Relaxed surfaces of ILu4Ni3Si3 (P63/mmc)

Miller indices refer to the conventional cell with roughly a = 4.0 Å, c = 30.5 Å. A slab's termination, or an adsorbate's site, needn't be the most stable one. Unless it was free, the lattice is the bulk crystal's, which may come from another functional.

A (0001) slab (2 I, 8 Lu, 6 Ni and 6 Si atoms), relaxed in r2SCAN with the first 14 atoms held:
22
Lattice="4.0012 0 0 -2.0006 3.4652 0 0 0 43.5519" pbc="T T F"
Lu 0 2.31 13.501
Si 0 0 15.297
Ni 2.001 1.155 15.297
Lu 0 2.31 17.093
Ni 0 0 18.927
Si 2.001 1.155 19.014
Lu 0 2.31 20.578
I 0 0 22.974
Lu 2.001 1.155 25.369
Si 0 2.31 26.934
Ni 0 0 27.02
Lu 2.001 1.155 28.855
Si 0 0 30.651
Ni 0 2.31 30.651
I 0 0 7.828
Lu 0 2.31 9.886
Ni 0 0 11.642
Si 2.001 1.155 11.605
Lu 2.001 1.155 32.449
Si 0 2.31 34.329
Ni 0 0 34.507
Lu 2.001 1.155 35.942

A (10-19) slab (10 I, 40 Lu, 30 Ni and 30 Si atoms), relaxed in r2SCAN with the first 43 atoms held:
110
Lattice="4.0012 0 0 2.0006 43.767 0 0 0 28.2357" pbc="T T F"
Ni 4.001 18.55 12.139
Si 2.001 23.566 12.294
Ni 4.001 28.582 12.45
Si 2.001 39.961 12.482
Lu 4.001 15.745 12.583
Lu 2.001 20.66 12.635
Ni 2.001 1.271 12.7
Lu 4.001 25.649 12.764
Lu 2.001 30.564 12.816
Si 4.001 6.348 12.917
Si 2.001 17.666 12.888
I 2.001 33.89 12.902
Lu 2.001 37.217 12.988
Lu 4.001 42.132 13.041
Ni 4.001 22.743 13.105
Lu 4.001 3.354 13.169
Lu 2.001 8.269 13.221
Si 2.001 27.82 13.322
Ni 4.001 39.199 13.354
Si 4.001 0.448 13.51
Ni 2.001 5.464 13.666
I 4.001 10.772 14.118
Ni 2.001 16.08 14.57
Si 4.001 21.097 14.726
Ni 2.001 26.113 14.881
Si 4.001 37.492 14.914
Lu 2.001 13.276 15.015
Lu 4.001 18.191 15.067
Ni 2.001 42.569 15.131
Lu 2.001 23.18 15.195
Lu 4.001 28.094 15.247
Si 2.001 3.879 15.348
Si 4.001 15.197 15.319
I 4.001 31.421 15.333
Lu 4.001 34.748 15.42
Ni 2.001 20.274 15.536
Lu 2.001 39.663 15.472
Lu 2.001 0.885 15.6
Lu 4.001 5.799 15.652
Si 4.001 25.351 15.753
Ni 2.001 36.729 15.785
Si 4.001 41.746 15.941
Ni 4.001 2.995 16.097
I 2.001 39.501 7.92
Lu 2.001 3.837 8.095
Si 4.001 11.457 8.146
Si 4.001 1.802 8.15
Lu 4.001 8.587 8.209
Lu 2.001 42.622 8.224
Lu 2.001 13.161 8.675
Ni 2.001 0.859 8.806
Ni 2.001 10.463 8.786
Ni 2.001 6.874 8.867
Si 4.001 5.771 8.959
I 4.001 15.755 8.971
Si 4.001 25.953 9.914
Ni 4.001 3.566 9.967
Ni 2.001 20.962 9.96
Si 4.001 42.561 10.106
Lu 2.001 18.194 10.183
Ni 2.001 31.1 10.227
Lu 4.001 23.073 10.314
Si 2.001 8.686 10.351
Si 4.001 20.139 10.428
Lu 2.001 27.97 10.434
Lu 4.001 39.742 10.425
Ni 2.001 25.065 10.529
Lu 4.001 32.869 10.506
I 4.001 36.428 10.523
Lu 4.001 0.744 10.817
Si 2.001 2.739 10.845
Lu 4.001 10.602 10.824
Si 4.001 30.149 10.782
Ni 4.001 7.613 10.887
Ni 2.001 41.7 10.915
Lu 2.001 5.54 11.049
I 2.001 13.261 11.74
I 2.001 8.288 16.491
Lu 2.001 16.039 17.174
Ni 4.001 13.933 17.346
Lu 4.001 10.934 17.404
Si 2.001 18.859 17.398
Lu 4.001 20.905 17.436
Si 2.001 35.173 17.454
Ni 4.001 23.795 17.561
Lu 2.001 25.69 17.635
Lu 2.001 32.471 17.737
Ni 4.001 40.248 17.708
Si 4.001 1.411 17.832
I 2.001 28.862 17.818
Lu 4.001 37.355 17.797
Si 2.001 12.852 17.875
Lu 2.001 42.239 17.923
Ni 4.001 34.225 18.021
Lu 2.001 3.343 18.058
Ni 2.001 0.54 18.226
Ni 4.001 17.98 18.242
Si 2.001 22.917 18.302
Si 2.001 39.364 18.328
I 4.001 5.794 19.255
Ni 2.001 14.665 19.335
Si 4.001 15.763 19.251
Ni 2.001 11.074 19.44
Ni 2.001 20.707 19.456
Lu 2.001 8.379 19.556
Lu 4.001 12.954 20.015
Si 4.001 19.658 20.035
Si 4.001 10.085 20.084
Lu 2.001 17.671 20.125
Lu 4.001 22.462 20.175

A (10-14) slab (8 I, 32 Lu, 24 Ni and 24 Si atoms), relaxed in r2SCAN with the first 34 atoms held:
88
Lattice="4.0012 0 0 0 33.6908 0 0 0 27.8733" pbc="T T F"
Si 0 22.478 11.867
Si 2.001 14.277 11.967
Lu 2.001 20.252 12.129
Si 0 1.295 12.443
I 2.001 9.717 12.443
Lu 0 12.376 12.376
Si 0 18.14 12.443
I 2.001 26.563 12.443
Lu 0 7.059 12.51
Lu 2.001 32.873 12.757
Si 2.001 5.158 12.919
Si 0 30.647 13.019
Ni 2.001 17.665 13.496
Lu 2.001 23.429 13.563
Lu 0 15.553 13.81
Ni 0 4.604 13.937
Ni 0 21.449 13.937
Ni 2.001 13.405 14.108
Ni 2.001 30.251 14.108
Lu 2.001 2.457 14.235
Ni 0 0.344 14.549
Lu 0 28.271 14.481
Si 2.001 21.053 15.025
Si 0 12.852 15.125
Lu 0 18.827 15.287
Lu 2.001 10.951 15.534
I 0 8.292 15.601
Si 2.001 16.715 15.601
I 0 25.137 15.601
Si 2.001 33.56 15.601
Lu 2.001 5.633 15.669
Lu 0 31.448 15.915
Si 0 3.732 16.078
Si 2.001 29.222 16.178
Ni 0 23.936 7.771
Lu 0 31.659 7.924
Ni 2.001 33.602 8.171
Ni 0 2.946 8.322
Lu 2.001 4.972 8.346
Ni 2.001 17.229 8.502
Si 2.001 23.618 8.617
Si 0 16.254 8.904
Si 2.001 2.271 9.049
I 0 10.992 9.048
Lu 0 21.507 9.13
Lu 2.001 14.212 9.162
Si 2.001 19.401 9.274
I 0 27.985 9.293
Lu 2.001 8.528 9.626
Si 0 6.642 9.697
Si 2.001 31.993 9.849
Lu 0 0.452 9.867
Ni 0 18.529 9.867
Lu 0 24.824 10.226
Ni 2.001 22.814 10.745
Ni 2.001 6.06 10.787
Ni 0 14.802 10.847
Ni 0 31.566 10.879
Lu 0 3.834 10.995
Lu 2.001 16.875 10.967
Lu 2.001 29.577 11.245
Ni 2.001 1.816 11.384
Ni 0 16.332 16.699
Lu 0 22.109 16.687
Lu 2.001 14.122 16.971
Lu 0 1.134 17.075
Ni 2.001 20.106 17.111
Ni 2.001 3.201 17.197
Ni 0 11.891 17.239
Ni 0 28.92 17.266
Lu 2.001 26.987 17.919
Ni 2.001 33.19 18.21
Si 2.001 11.31 18.343
Lu 2.001 17.512 18.322
Si 0 19.66 18.251
Lu 0 9.429 18.407
Si 0 15.471 18.792
Si 0 32.3 18.767
Lu 0 3.792 18.879
I 2.001 23.902 18.918
I 2.001 6.966 19.005
Lu 2.001 30.188 18.978
Si 2.001 1.752 19.147
Si 0 28.153 19.439
Ni 0 0.783 19.544
Lu 2.001 21.018 19.462
Ni 2.001 14.902 19.608
Lu 0 12.909 19.713

A (0001) slab (4 I, 16 Lu, 12 Ni and 12 Si atoms), relaxed in r2SCAN with the first 30 atoms held:
44
Lattice="4.0012 0 0 0 6.9303 0 0 0 45.9475" pbc="T T F"
Lu 0 2.31 13.501
Lu 2.001 5.775 13.501
Si 0 0 15.297
Ni 2.001 1.155 15.297
Si 2.001 3.465 15.297
Ni 0 4.62 15.297
Lu 0 2.31 17.093
Lu 2.001 5.775 17.093
Ni 0 0 18.927
Ni 2.001 3.465 18.927
Si 2.001 1.155 19.014
Si 0 4.62 19.014
Lu 0 2.31 20.578
Lu 2.001 5.775 20.578
I 0 0 22.974
I 2.001 3.465 22.974
Lu 2.001 1.155 25.369
Lu 0 4.62 25.369
Si 0 2.31 26.934
Si 2.001 5.775 26.934
Ni 0 0 27.02
Ni 2.001 3.465 27.02
Lu 2.001 1.155 28.855
Lu 0 4.62 28.855
Si 0 0 30.651
Ni 0 2.31 30.651
Si 2.001 3.465 30.651
Ni 2.001 5.775 30.651
Lu 2.001 1.155 32.447
Lu 0 4.62 32.447
I 0 0.022 7.768
Lu 0 2.197 10.033
Lu 2.001 5.87 9.978
Ni 2.001 3.472 11.391
Si 0 4.599 11.565
Si 2.001 1.167 11.674
Ni 0 6.916 11.708
Ni 2.001 3.479 34.24
Si 0 2.299 34.273
Si 2.001 5.797 34.383
Ni 0 6.923 34.556
Lu 2.001 1.268 35.914
Lu 0 4.526 35.969
I 2.001 3.443 38.179

A (1 0 -1 10) slab (10 I, 40 Lu, 30 Ni and 30 Si atoms), relaxed in r2SCAN with the first 52 atoms held:
110
Lattice="4.0012 0 0 0 46.3 0 0 0 29.2302" pbc="T T F"
Ni 2.001 24.784 11.934
Lu 0 32.609 12.056
Si 0 42.011 12.216
I 2.001 12.776 12.317
I 0 35.926 12.317
Si 0 29.842 12.417
Lu 0 39.244 12.578
Ni 2.001 0.769 12.7
Lu 2.001 44.149 12.888
Ni 0 18.053 13.047
Ni 2.001 41.203 13.047
Si 0 5.828 13.183
Lu 0 2.825 13.278
Lu 0 15.23 13.344
Si 2.001 23.055 13.466
Si 0 46.205 13.466
Lu 2.001 7.73 13.588
Si 2.001 17.132 13.749
Lu 2.001 20.135 13.654
Ni 2.001 4.906 13.885
Ni 0 28.056 13.885
Lu 0 25.11 14.044
Ni 0 22.19 14.232
Lu 2.001 30.015 14.354
Si 2.001 39.417 14.515
I 0 10.183 14.615
I 2.001 33.333 14.615
Si 2.001 27.249 14.716
Lu 2.001 36.651 14.876
Ni 0 44.476 14.998
Lu 0 41.556 15.186
Ni 2.001 15.46 15.345
Ni 0 38.61 15.345
Si 2.001 3.234 15.482
Lu 2.001 0.232 15.576
Lu 2.001 12.636 15.642
Si 0 20.461 15.764
Si 2.001 43.611 15.764
Lu 0 5.136 15.886
Si 0 14.538 16.047
Lu 0 17.541 15.952
Ni 0 2.313 16.183
Ni 2.001 25.463 16.183
Lu 2.001 22.517 16.342
Ni 2.001 19.597 16.53
Lu 0 27.422 16.653
Si 0 36.824 16.813
I 2.001 7.59 16.913
I 0 30.74 16.913
Si 0 24.655 17.014
Lu 0 34.057 17.174
Ni 2.001 41.882 17.296
I 0 41.851 7.589
Lu 0 44.893 8.111
Si 0 1.55 8.192
Lu 2.001 3.589 8.238
Lu 0 8.321 8.599
Si 0 11.189 8.676
Ni 2.001 0.588 8.805
Si 0 5.47 9.201
Ni 2.001 6.577 9.169
Ni 2.001 10.163 9.265
Lu 2.001 12.878 9.268
I 0 15.442 9.756
Si 2.001 44.75 9.985
Ni 0 3.215 10.093
I 2.001 38.835 10.13
Lu 2.001 41.906 10.129
Si 2.001 8.309 10.745
Ni 0 43.836 10.748
Lu 0 0.35 10.801
Si 2.001 2.339 10.921
Lu 2.001 17.918 11.083
Ni 0 7.206 11.226
Ni 2.001 20.873 11.246
Lu 2.001 5.127 11.276
Lu 0 10.203 11.308
Si 0 25.732 11.299
Si 0 19.836 11.396
Lu 0 22.839 11.44
Lu 2.001 27.704 11.831
Ni 2.001 30.783 11.787
Lu 2.001 38.983 17.39
Ni 2.001 35.881 17.456
Lu 0 43.843 17.789
Si 0 0.54 17.859
Lu 0 10.149 17.915
Lu 2.001 15.262 17.943
Ni 0 13.153 17.998
Si 0 40.955 17.95
Ni 2.001 45.794 17.976
Lu 2.001 2.453 18.154
Si 2.001 18.061 18.308
Si 2.001 12.045 18.474
Lu 0 20.086 18.451
Ni 0 22.952 18.687
Lu 2.001 24.802 18.923
Ni 0 17.144 19.11
Si 2.001 22.036 19.433
I 0 4.923 19.479
Lu 2.001 7.479 19.962
Ni 2.001 10.192 19.956
Ni 2.001 13.777 20.031
Si 0 14.878 20.003
Ni 2.001 19.781 20.456
Si 0 9.17 20.55
Lu 0 12.036 20.62
Lu 2.001 16.731 20.976
Si 0 18.718 20.992
Lu 0 21.514 21.271

A (10-19) slab (10 I, 40 Lu, 30 Ni and 30 Si atoms), relaxed in r2SCAN with the first 34 atoms held:
110
Lattice="4.0012 0 0 2.0006 43.767 0 0 0 26.944" pbc="T T F"
Lu 2.001 32.279 11.353
Lu 4.001 37.193 11.405
Ni 4.001 17.805 11.469
Lu 2.001 42.183 11.534
Lu 2.001 3.33 11.586
Si 2.001 22.882 11.687
Ni 4.001 34.26 11.719
Si 2.001 39.277 11.875
Ni 2.001 0.526 12.03
I 4.001 5.834 12.482
Ni 2.001 11.142 12.934
Si 4.001 16.159 13.09
Ni 2.001 21.175 13.246
Si 4.001 32.554 13.278
Lu 2.001 8.338 13.379
Lu 4.001 13.252 13.431
Ni 2.001 37.631 13.495
Lu 2.001 18.242 13.56
Lu 4.001 23.156 13.612
Si 4.001 10.259 13.683
I 4.001 26.483 13.698
Si 4.001 42.708 13.713
Lu 4.001 29.81 13.784
Lu 2.001 34.724 13.836
Ni 2.001 15.336 13.901
Lu 4.001 0.861 14.017
Lu 4.001 39.714 13.965
Si 4.001 20.413 14.118
Ni 2.001 31.791 14.15
Si 4.001 36.808 14.306
Ni 2.001 41.824 14.462
I 2.001 3.365 14.914
Ni 4.001 8.673 15.366
Si 2.001 13.69 15.521
I 4.001 11.385 7.618
Lu 4.001 18.541 8.5
Si 4.001 21.396 8.545
Si 4.001 37.501 8.544
Lu 2.001 13.58 8.588
Ni 2.001 26.251 8.637
Lu 2.001 23.284 8.687
I 4.001 31.507 8.798
Ni 2.001 42.453 8.774
Si 2.001 3.857 8.851
Ni 2.001 16.699 8.881
Si 4.001 15.606 8.956
Ni 2.001 20.379 9.04
Lu 4.001 27.986 8.952
Lu 4.001 34.713 8.989
Lu 2.001 39.537 9.001
Ni 2.001 36.594 9.124
Si 4.001 25.303 9.223
Lu 2.001 0.877 9.272
Lu 4.001 5.633 9.324
Si 4.001 41.751 9.403
Ni 4.001 2.949 9.561
I 2.001 8.219 9.872
Ni 4.001 13.756 10.503
Si 2.001 18.518 10.498
Ni 4.001 23.423 10.593
Lu 4.001 10.863 10.853
Si 2.001 35.078 10.886
Ni 4.001 39.998 10.895
Lu 2.001 15.655 11.203
Lu 2.001 25.595 11.201
Si 4.001 1.412 11.303
Si 2.001 12.757 11.261
Lu 4.001 20.611 11.255
I 2.001 29.039 11.352
Lu 2.001 10.917 15.593
Ni 4.001 18.661 15.714
Si 2.001 30.102 15.721
Lu 4.001 5.96 15.831
Lu 4.001 15.792 15.815
I 2.001 23.929 16.012
Lu 4.001 32.381 16.142
Lu 2.001 37.49 16.104
Lu 2.001 20.615 16.168
Lu 2.001 27.376 16.19
Si 2.001 7.976 16.321
Si 2.001 40.326 16.252
Ni 4.001 35.523 16.381
Lu 4.001 42.249 16.445
Si 2.001 17.832 16.538
Ni 4.001 13.024 16.622
Ni 4.001 29.545 16.798
Si 2.001 34.396 16.864
Ni 4.001 39.46 17.119
I 4.001 0.856 17.695
Si 4.001 10.892 17.724
Ni 2.001 6.136 17.816
Ni 2.001 9.805 17.905
Ni 2.001 15.856 17.909
Lu 2.001 3.454 17.981
Si 4.001 27.648 18.171
Ni 2.001 36.197 18.326
Si 4.001 37.269 18.264
Lu 4.001 8.048 18.376
Lu 4.001 17.68 18.43
Lu 4.001 24.941 18.398
Ni 2.001 32.601 18.385
Si 4.001 5.164 18.519
Lu 2.001 12.854 18.472
Si 4.001 14.814 18.472
I 4.001 21.492 18.562
Ni 2.001 26.697 18.745
Lu 2.001 29.681 18.703
Si 4.001 31.567 18.845
Lu 2.001 39.173 18.841
Lu 4.001 34.399 18.964

A (10-14) slab (8 I, 32 Lu, 24 Ni and 24 Si atoms), relaxed in r2SCAN with the first 34 atoms held:
88
Lattice="4.0012 0 0 0 33.6908 0 0 0 27.7023" pbc="T T F"
Si 2.001 23.904 11.696
Si 0 15.703 11.796
Lu 0 21.678 11.958
Lu 2.001 13.802 12.205
Si 2.001 2.72 12.272
Lu 2.001 8.484 12.339
I 0 11.143 12.272
Si 2.001 19.566 12.272
I 0 27.988 12.272
Lu 0 0.608 12.586
Si 0 6.583 12.748
Si 2.001 32.073 12.848
Ni 0 19.091 13.325
Lu 0 24.855 13.392
Lu 2.001 16.978 13.639
Ni 2.001 6.029 13.766
Ni 2.001 22.875 13.766
Ni 0 14.831 13.937
Ni 0 31.676 13.937
Lu 0 3.882 14.064
Lu 2.001 29.697 14.31
Ni 2.001 1.77 14.378
Si 0 22.478 14.854
Si 2.001 14.277 14.954
Lu 2.001 20.252 15.116
Si 0 1.295 15.43
I 2.001 9.717 15.43
Lu 0 12.376 15.363
Si 0 18.14 15.43
I 2.001 26.563 15.43
Lu 0 7.059 15.497
Lu 2.001 32.873 15.744
Si 2.001 5.158 15.907
Si 0 30.647 16.007
Lu 2.001 33.033 7.782
Ni 0 1.306 8.004
Ni 2.001 4.374 8.157
Lu 0 6.392 8.178
Ni 0 18.663 8.328
Si 0 25.005 8.467
Si 2.001 17.692 8.726
Si 0 3.683 8.87
I 2.001 12.427 8.88
Lu 2.001 22.964 8.911
Lu 0 15.649 8.992
Si 0 20.836 9.106
I 2.001 29.414 9.1
Si 2.001 8.07 9.526
Lu 0 9.954 9.458
Lu 2.001 1.869 9.694
Ni 2.001 19.945 9.665
Si 0 33.407 9.689
Lu 2.001 26.229 9.946
Ni 0 7.487 10.616
Ni 0 24.23 10.627
Ni 2.001 16.235 10.675
Ni 2.001 32.984 10.718
Lu 2.001 5.257 10.824
Lu 0 18.305 10.797
Lu 0 30.982 11.076
Ni 0 3.237 11.211
Ni 2.001 17.623 16.492
Lu 2.001 23.569 16.626
Lu 2.001 2.556 16.905
Lu 0 15.604 16.878
Ni 0 4.625 17.027
Ni 0 21.568 16.984
Ni 2.001 13.374 17.086
Ni 2.001 30.321 17.075
Lu 0 28.322 17.756
Ni 0 0.915 18.038
Lu 0 18.992 18.008
Si 2.001 21.145 18.014
Lu 2.001 10.906 18.244
Si 0 12.791 18.176
Si 2.001 0.025 18.596
I 0 25.137 18.602
Lu 2.001 5.211 18.71
I 0 8.434 18.822
Si 2.001 17.178 18.833
Lu 0 31.587 18.791
Si 0 3.168 18.976
Si 2.001 29.546 19.235
Ni 2.001 2.198 19.374
Lu 2.001 14.469 19.524
Ni 0 16.486 19.546
Ni 2.001 19.554 19.699
Lu 0 21.518 19.92

A (10-18) slab (8 I, 32 Lu, 24 Ni and 24 Si atoms), relaxed in r2SCAN with the first 40 atoms held:
88
Lattice="4.0012 0 0 0 41.3693 0 0 0 24.834" pbc="T T F"
Lu 0 6.523 10.383
Si 2.001 35.795 10.355
Lu 2.001 1.614 10.62
Lu 0 37.995 10.785
Ni 0 3.749 10.992
Ni 0 24.434 10.992
Lu 2.001 33.086 11.022
I 2.001 9.075 11.131
Si 2.001 19.417 11.131
I 2.001 29.759 11.131
Si 2.001 40.102 11.131
Lu 2.001 26.433 11.24
Ni 0 14.4 11.27
Ni 0 35.085 11.27
Lu 0 21.524 11.477
Lu 2.001 16.536 11.642
Lu 0 11.627 11.879
Si 2.001 23.724 11.907
Ni 0 18.643 11.988
Si 2.001 13.562 12.07
Si 0 2.265 12.764
Ni 2.001 38.554 12.846
Si 0 33.473 12.927
Lu 2.001 4.201 12.955
Lu 0 40.661 13.192
Lu 2.001 35.673 13.357
Ni 2.001 1.427 13.564
Ni 2.001 22.112 13.564
Lu 0 30.764 13.594
I 0 6.753 13.703
Si 0 17.095 13.703
I 0 27.437 13.703
Si 0 37.78 13.703
Ni 2.001 12.078 13.842
Lu 0 24.111 13.813
Ni 2.001 32.763 13.842
Lu 2.001 19.202 14.049
Lu 0 14.214 14.214
Lu 2.001 9.305 14.451
Si 0 21.402 14.479
Si 0 6.87 7.613
Ni 2.001 1.695 7.843
Si 0 38.063 7.885
Lu 2.001 8.661 7.99
Lu 0 3.92 8.226
I 0 11.342 8.269
Lu 2.001 40.141 8.271
Ni 2.001 6.009 8.381
Si 0 1.023 8.507
I 0 32.137 8.513
Lu 0 35.32 8.495
Ni 2.001 37.218 8.512
Si 0 21.625 8.609
Ni 2.001 26.801 8.616
Lu 0 28.571 8.789
Ni 2.001 16.612 8.919
Lu 2.001 23.683 9.022
Lu 0 18.767 9.186
Si 0 25.88 9.232
Lu 2.001 13.875 9.33
Ni 2.001 20.794 9.276
Si 0 15.848 9.444
Ni 0 40.783 10.14
Si 2.001 4.589 10.213
Si 0 11.239 14.621
Ni 2.001 16.414 14.694
Si 2.001 41.349 15.39
Lu 0 1.952 15.504
Si 2.001 31.317 15.602
Ni 0 36.403 15.558
Lu 2.001 38.43 15.648
Lu 0 33.514 15.812
Ni 0 40.584 15.915
Lu 2.001 28.626 16.045
Ni 0 30.396 16.218
Si 2.001 35.572 16.225
Si 2.001 14.805 16.327
Ni 0 19.979 16.322
Lu 2.001 21.877 16.339
I 2.001 25.06 16.321
Ni 0 9.819 16.453
I 2.001 4.485 16.565
Lu 2.001 11.907 16.608
Lu 0 17.056 16.563
Lu 0 7.167 16.844
Si 2.001 19.134 16.949
Ni 0 14.132 16.991
Si 2.001 8.958 17.221

A (10-17) slab (8 I, 32 Lu, 24 Ni and 24 Si atoms), relaxed in r2SCAN with the first 35 atoms held:
88
Lattice="4.0012 0 0 2.0006 39.132 0 0 0 26.2334" pbc="T T F"
Si 2.001 24.516 11.347
Si 2.001 9.657 11.385
Lu 4.001 11.6 11.448
Lu 4.001 26.642 11.554
Ni 4.001 4.592 11.8
Ni 4.001 19.519 11.816
Si 2.001 28.865 11.838
Lu 2.001 6.718 12.007
I 2.001 14.196 12.027
Lu 2.001 21.675 12.046
Ni 4.001 8.873 12.238
Si 4.001 38.66 12.215
Ni 4.001 23.8 12.253
Lu 4.001 1.751 12.499
Lu 4.001 16.792 12.605
Si 2.001 3.876 12.706
Si 2.001 18.736 12.668
Lu 4.001 36 13.058
Ni 2.001 38.011 13.175
I 4.001 32.688 13.386
Ni 2.001 27.365 13.597
Lu 4.001 29.376 13.714
Si 4.001 7.509 14.104
Si 4.001 22.368 14.066
Lu 2.001 9.452 14.167
Lu 2.001 24.494 14.273
Ni 2.001 2.444 14.519
Ni 2.001 17.371 14.535
Si 4.001 26.717 14.557
Lu 4.001 4.57 14.726
I 4.001 12.048 14.746
Lu 4.001 19.527 14.765
Si 2.001 36.512 14.934
Ni 2.001 6.725 14.957
Ni 2.001 21.652 14.972
I 4.001 36.857 7.805
Lu 2.001 0.703 7.963
Ni 2.001 31.678 8.311
Lu 4.001 33.448 8.446
Si 4.001 11.801 8.662
Si 4.001 26.532 8.682
Lu 2.001 13.605 8.921
Lu 2.001 28.59 8.932
I 4.001 16.286 9.016
Si 4.001 30.785 8.991
Ni 2.001 6.675 9.248
Ni 2.001 21.549 9.303
Si 4.001 1.745 9.443
Lu 4.001 8.909 9.444
Ni 2.001 25.738 9.395
Ni 2.001 10.971 9.475
Lu 4.001 23.727 9.456
Lu 2.001 3.905 9.881
Lu 2.001 18.867 9.919
Si 4.001 20.845 9.912
Si 4.001 6.047 9.971
Lu 2.001 38.1 10.341
Ni 2.001 1.051 10.464
I 2.001 34.88 10.711
Ni 4.001 29.374 10.792
Lu 2.001 31.476 10.92
Lu 4.001 38.7 15.187
Lu 2.001 14.681 15.272
Si 4.001 1.69 15.402
Si 4.001 16.602 15.367
Lu 2.001 33.867 15.918
Ni 4.001 35.904 15.938
I 2.001 30.448 16.132
Lu 2.001 27.307 16.382
Ni 4.001 25.396 16.482
Si 2.001 5.407 16.848
Si 2.001 20.259 16.817
Lu 4.001 7.39 16.857
Lu 4.001 22.501 16.892
Si 2.001 24.612 17.171
Lu 2.001 2.54 17.284
Ni 4.001 15.293 17.27
Lu 2.001 17.38 17.31
Ni 4.001 0.512 17.377
Ni 4.001 4.737 17.491
Ni 4.001 19.641 17.536
I 2.001 9.974 17.754
Lu 4.001 12.67 17.828
Si 4.001 34.588 17.791
Lu 2.001 36.785 17.822
Si 2.001 14.478 18.071
Si 4.001 38.896 18.087
Ni 2.001 34.075 18.526

A (10-16) slab (8 I, 32 Lu, 24 Ni and 24 Si atoms), relaxed in r2SCAN with the first 38 atoms held:
88
Lattice="4.0012 0 0 0 37.0839 0 0 0 28.3851" pbc="T T F"
Ni 2.001 10.236 12.157
Lu 0 12.403 12.229
Lu 2.001 26.764 12.188
Ni 0 28.778 12.157
Ni 2.001 14.538 12.28
Lu 2.001 2.312 12.371
Si 0 0.369 12.451
I 0 4.943 12.758
I 2.001 23.485 12.758
Lu 2.001 7.574 13.145
Si 0 9.517 13.065
Ni 2.001 32.432 13.236
Lu 2.001 20.206 13.328
Lu 0 34.567 13.287
Ni 0 18.192 13.359
Ni 2.001 36.733 13.359
Si 0 27.412 14.022
Lu 2.001 29.65 14.142
Si 2.001 13.242 14.193
Lu 0 15.377 14.243
Si 0 31.784 14.193
Si 2.001 17.615 14.363
Ni 0 8.293 15.026
Ni 2.001 26.835 15.026
Lu 2.001 10.46 15.098
Ni 0 12.595 15.149
Lu 0 24.821 15.057
Lu 0 0.369 15.241
Si 2.001 35.51 15.32
I 2.001 3 15.627
I 0 21.542 15.627
Si 2.001 7.574 15.935
Lu 0 5.631 16.014
Ni 0 30.489 16.105
Ni 2.001 16.249 16.228
Lu 0 18.263 16.197
Lu 2.001 32.624 16.156
Ni 0 34.791 16.228
Ni 0 21.71 7.738
Si 2.001 16.949 8.529
Si 2.001 21.258 8.509
Lu 0 19.064 8.643
Ni 0 16.252 9.29
Ni 0 12.029 9.48
Lu 2.001 14.238 9.529
Si 2.001 2.309 9.578
I 2.001 6.803 9.594
Lu 0 4.126 9.705
Lu 0 28.313 9.677
I 0 25.368 9.763
Si 2.001 11.412 10.174
Lu 0 9.437 10.31
Lu 0 22.085 10.333
Ni 0 1.54 10.45
Ni 2.001 20.072 10.453
Ni 0 34.325 10.537
Lu 2.001 36.568 10.568
Si 2.001 29.448 11.091
Si 0 15.222 11.344
Si 2.001 33.757 11.309
Lu 2.001 17.35 11.409
Lu 0 31.617 11.377
Si 0 19.553 11.517
Si 2.001 25.473 16.868
Lu 2.001 13.41 17.009
Lu 0 27.677 16.976
Si 2.001 29.805 17.041
Si 0 11.269 17.076
Si 0 15.579 17.294
Lu 0 8.459 17.817
Ni 2.001 10.702 17.848
Ni 2.001 6.403 17.935
Ni 0 24.955 17.932
Lu 2.001 22.942 18.052
Lu 2.001 35.59 18.075
Si 0 33.615 18.211
I 2.001 19.659 18.622
Lu 2.001 3.817 18.68
Lu 2.001 16.714 18.708
I 0 1.14 18.791
Si 0 5.634 18.807
Lu 0 30.789 18.856
Ni 2.001 32.998 18.906
Ni 2.001 28.775 19.095
Lu 2.001 25.963 19.742
Si 0 23.769 19.876
Si 0 28.078 19.856
Ni 2.001 23.317 20.647
